Relaxed structures: LiCd2GaS4

In LiCd2GaS4, one Cd atom in 8 was replaced by Au or Bi. All runs used one cell of 32 atoms, in which the atoms and the lattice relaxed.

Au substituting for Cd in LiCd2GaS4 (I-42m), 1 in 8, spin-polarized, relaxed in r2SCAN (VASP) (doubtful: two programs disagree under PBEsol):
{"group": "I-4", "cell": {"a": 8.048, "c": 22.25}, "sites": [["Au", "2d", 0, 0.5, 0.75], ["Cd", "2a", 0, 0, 0], ["Cd", "2b", 0, 0, 0.5], ["Cd", "2c", 0, 0.5, 0.25], ["Cd", "4e", 0, 0, 0.2511], ["Cd", "4f", 0, 0.5, 0.0012], ["Ga", "8g", 0.2479, 0.7483, 0.8746], ["Li", "8g", 0.2482, 0.2491, 0.8746], ["S", "8g", 0.011, 0.2561, 0.682], ["S", "8g", 0.0117, 0.7491, 0.9315], ["S", "8g", 0.0125, 0.7512, 0.4302], ["S", "8g", 0.0137, 0.2489, 0.1815]]}

Au substituting for Cd in LiCd2GaS4 (I-42m), 1 in 8, spin-polarized, relaxed in PBEsol (VASP) (doubtful: two programs disagree under PBEsol):
{"group": "I-4", "cell": {"a": 8.004, "c": 22.04}, "sites": [["Au", "2d", 0, 0.5, 0.75], ["Cd", "2a", 0, 0, 0], ["Cd", "2b", 0, 0, 0.5], ["Cd", "2c", 0, 0.5, 0.25], ["Cd", "4e", 0, 0, 0.2513], ["Cd", "4f", 0, 0.5, 0.0013], ["Ga", "8g", 0.248, 0.2518, 0.6253], ["Li", "8g", 0.2478, 0.2494, 0.8741], ["S", "8g", 0.0101, 0.2568, 0.6825], ["S", "8g", 0.0105, 0.749, 0.9317], ["S", "8g", 0.0107, 0.7513, 0.4303], ["S", "8g", 0.0128, 0.2488, 0.1817]]}

Bi substituting for Cd in LiCd2GaS4 (I-42m), 1 in 8, spin-polarized, relaxed in r2SCAN (VASP):
{"group": "I-4", "cell": {"a": 8.128, "c": 22.538}, "sites": [["Bi", "2d", 0, 0.5, 0.75], ["Cd", "2a", 0, 0, 0], ["Cd", "2b", 0, 0, 0.5], ["Cd", "2c", 0, 0.5, 0.25], ["Cd", "4e", 0, 0, 0.2511], ["Cd", "4f", 0, 0.5, 0.5058], ["Ga", "8g", 0.2434, 0.7447, 0.378], ["Li", "8g", 0.239, 0.7469, 0.1225], ["S", "8g", 0.0106, 0.2339, 0.6721], ["S", "8g", 0.0111, 0.7428, 0.4351], ["S", "8g", 0.0145, 0.7553, 0.9299], ["S", "8g", 0.0163, 0.2498, 0.1824]]}

Bi substituting for Cd in LiCd2GaS4 (I-42m), 1 in 8, spin-polarized, relaxed in PBEsol (VASP):
{"group": "I-4", "cell": {"a": 8.098, "c": 22.273}, "sites": [["Bi", "2d", 0, 0.5, 0.75], ["Cd", "2a", 0, 0, 0], ["Cd", "2b", 0, 0, 0.5], ["Cd", "2c", 0, 0.5, 0.25], ["Cd", "4e", 0, 0, 0.2496], ["Cd", "4f", 0, 0.5, 0.505], ["Ga", "8g", 0.243, 0.7438, 0.3779], ["Li", "8g", 0.2417, 0.7484, 0.1227], ["S", "8g", 0.0089, 0.7441, 0.4349], ["S", "8g", 0.0111, 0.2334, 0.6738], ["S", "8g", 0.0133, 0.2507, 0.1821], ["S", "8g", 0.014, 0.7544, 0.9302]]}
